Relaxed structures from a DFT study of Au on Si's site next to C on Si's site in Si (Fd-3m)

They can include metastable forms, forms that only their symmetry keeps from distorting, and reference structures, such as a clean host or a free molecule. Many lattices were held, and may come from another functional. Learned potentials proposed many of the starting structures, and made any amorphous part.

A supercell with the defect (1 Au, 1 C and 214 Si atoms, charge -1), relaxed in HSE06:
216
Lattice="16.3327 0 0 0 0 16.3327 0 -16.3327 0" pbc="T T T"
Si 0.681 -15.665 0.664
Si 6.11 -15.66 0.668
Si 11.571 -15.656 0.668
Si 3.394 -12.952 0.667
Si 8.844 -12.933 0.677
Si 14.292 -12.933 0.67
Si 0.677 -10.215 0.688
Si 6.119 -10.213 0.686
Si 11.569 -10.208 0.68
Si 3.397 -7.488 0.686
Si 8.843 -7.487 0.69
Si 14.298 -7.482 0.688
Si 0.682 -4.763 0.677
Si 6.121 -4.763 0.684
Si 11.573 -4.762 0.698
Si 3.395 -2.048 0.673
Si 8.845 -2.041 0.679
Si 14.302 -2.045 0.669
Si 4.755 -14.302 2.043
Si 10.206 -14.294 2.035
Si 15.655 -14.292 2.029
Si 2.039 -11.577 2.05
Si 7.484 -11.571 2.044
Si 12.933 -11.567 2.038
Si 10.21 -8.846 2.047
Si 2.041 -6.119 2.049
Si 4.756 -3.401 2.045
Si 10.21 -3.398 2.049
Si 15.66 -3.399 2.044
Si 2.039 -0.686 2.041
Si 7.46 -0.686 2.046
Si 12.938 -0.679 2.028
Si 4.759 -8.847 2.051
Si 15.66 -8.829 2.062
Si 7.481 -6.122 2.051
Si 12.945 -6.118 2.058
Si 3.392 -15.658 3.414
Si 8.832 -15.651 3.394
Si 14.29 -15.645 3.389
Si 0.677 -12.94 3.412
Si 6.115 -12.928 3.401
Si 11.564 -12.925 3.397
Si 3.394 -10.194 3.424
Si 8.843 -10.205 3.406
Si 14.292 -10.198 3.404
Si 6.116 -7.482 3.416
Si 11.572 -7.479 3.409
Si 0.678 -7.444 3.445
Si 3.397 -4.756 3.413
Si 8.847 -4.757 3.408
Si 14.306 -4.751 3.423
Si 0.678 -2.036 3.415
Si 6.087 -2.036 3.432
Si 11.585 -2.036 3.405
Si 10.208 -0.672 4.748
Si 2.029 -14.31 4.782
Si 7.471 -14.292 4.764
Si 12.93 -14.281 4.753
Si 4.754 -11.57 4.774
Si 10.205 -11.563 4.765
Si 15.655 -11.556 4.763
Si 2.043 -8.805 4.804
Si 7.483 -8.843 4.772
Si 12.939 -8.83 4.774
Si 4.758 -6.111 4.781
Si 10.213 -6.116 4.773
Si 15.673 -6.056 4.839
Si 2.043 -3.396 4.783
Si 7.486 -3.392 4.763
Si 12.952 -3.388 4.784
Si 4.701 -0.692 4.824
Si 15.641 -0.662 4.761
Si 6.108 -15.657 6.13
Si 11.556 -15.636 6.108
Si 3.392 -12.941 6.13
Si 8.833 -12.921 6.123
Si 14.289 -12.917 6.117
Si 0.681 -10.193 6.136
Si 6.11 -10.195 6.132
Si 11.569 -10.197 6.127
Si 8.847 -7.478 6.131
Si 14.302 -7.461 6.14
Si 6.132 -4.751 6.125
Si 11.585 -4.754 6.13
Si 8.858 -2.035 6.116
Si 0.678 -15.682 6.155
Si 3.389 -7.414 6.193
Si 0.678 -4.643 6.237
Si 3.309 -2.039 6.225
Si 14.315 -2.022 6.153
Si 4.701 -14.35 7.496
Si 10.208 -14.276 7.477
Si 15.64 -14.289 7.467
Si 2.038 -11.569 7.49
Si 7.461 -11.573 7.49
Si 12.937 -11.555 7.483
Si 4.753 -8.825 7.502
Si 10.219 -8.828 7.492
Si 15.668 -8.818 7.502
Si 7.485 -6.114 7.492
Si 12.99 -6.06 7.504
Si 4.781 -3.384 7.494
Si 10.216 -3.395 7.484
Si 7.506 -0.668 7.474
Si 12.917 -0.657 7.463
Si 2.043 -6 7.604
Si 15.796 -3.127 7.657
Si 1.774 -0.847 7.654
C 0.493 -1.851 8.659
Si 3.31 -15.75 8.844
Si 14.314 -15.679 8.827
Si 8.858 -15.643 8.841
Si 6.088 -12.96 8.841
Si 0.678 -12.943 8.841
Si 11.585 -12.932 8.84
Si 8.845 -10.207 8.845
Si 11.604 -7.456 8.845
Si 8.859 -4.761 8.847
Si 6.159 -2.026 8.833
Si 11.581 -2.035 8.84
Si 3.395 -10.202 8.853
Si 14.301 -10.197 8.85
Si 6.12 -7.468 8.859
Si 0.676 -7.441 8.885
Si 14.384 -4.672 8.862
Si 3.47 -4.616 8.975
Si 15.794 -0.849 9.932
Au 1.785 -3.176 9.977
Si 2.043 -14.309 10.201
Si 7.488 -14.288 10.198
Si 12.951 -14.31 10.193
Si 4.757 -11.574 10.206
Si 10.21 -11.576 10.204
Si 15.659 -11.572 10.204
Si 12.922 -8.855 10.211
Si 2.042 -8.833 10.215
Si 7.485 -8.843 10.213
Si 4.771 -6.102 10.247
Si 10.219 -6.124 10.209
Si 7.498 -3.402 10.207
Si 12.937 -3.402 10.207
Si 4.785 -0.682 10.19
Si 10.216 -0.679 10.2
Si 15.631 -6.11 10.26
Si 0.677 -15.763 11.447
Si 3.473 -2.162 11.413
Si 0.692 -4.732 11.524
Si 14.384 -2.055 11.476
Si 11.586 -15.658 11.559
Si 6.135 -15.648 11.556
Si 14.305 -12.951 11.556
Si 3.396 -12.94 11.562
Si 8.849 -12.935 11.562
Si 0.681 -10.206 11.569
Si 6.122 -10.212 11.568
Si 11.572 -10.226 11.566
Si 3.396 -7.474 11.589
Si 8.867 -7.498 11.571
Si 14.271 -7.499 11.57
Si 6.175 -4.783 11.59
Si 11.577 -4.763 11.569
Si 8.859 -2.041 11.566
Si 2.045 -0.798 12.803
Si 15.672 -14.365 12.861
Si 4.759 -14.307 12.915
Si 10.214 -14.301 12.921
Si 2.041 -11.577 12.925
Si 7.482 -11.58 12.927
Si 12.944 -11.586 12.923
Si 10.217 -8.864 12.935
Si 4.761 -8.849 12.933
Si 15.65 -8.845 12.93
Si 2 -6.108 12.911
Si 7.521 -6.143 12.948
Si 12.923 -6.133 12.938
Si 15.637 -3.457 12.907
Si 4.769 -3.438 12.902
Si 10.218 -3.404 12.929
Si 7.485 -0.686 12.919
Si 12.99 -0.7 12.865
Si 3.39 -15.72 14.218
Si 0.677 -2.08 14.242
Si 8.848 -15.659 14.284
Si 14.302 -15.668 14.266
Si 0.678 -12.973 14.25
Si 6.117 -12.943 14.288
Si 11.573 -12.937 14.284
Si 3.397 -10.214 14.295
Si 8.844 -10.217 14.292
Si 14.298 -10.216 14.287
Si 0.684 -7.487 14.291
Si 6.128 -7.491 14.297
Si 11.569 -7.494 14.299
Si 3.395 -4.782 14.275
Si 8.867 -4.766 14.304
Si 14.275 -4.765 14.3
Si 6.12 -2.054 14.272
Si 11.604 -2.041 14.261
Si 2.043 -14.333 15.61
Si 7.484 -14.299 15.648
Si 12.939 -14.302 15.635
Si 10.211 -11.575 15.65
Si 15.661 -11.59 15.635
Si 15.651 -6.125 15.649
Si 2.042 -3.41 15.635
Si 7.484 -3.408 15.648
Si 4.753 -0.697 15.629
Si 10.22 -0.688 15.633
Si 15.669 -0.699 15.621
Si 4.759 -11.579 15.654
Si 2.035 -8.852 15.658
Si 7.485 -8.854 15.659
Si 12.94 -8.852 15.656
Si 4.759 -6.126 15.652
Si 10.218 -6.13 15.669
Si 12.924 -3.408 15.659
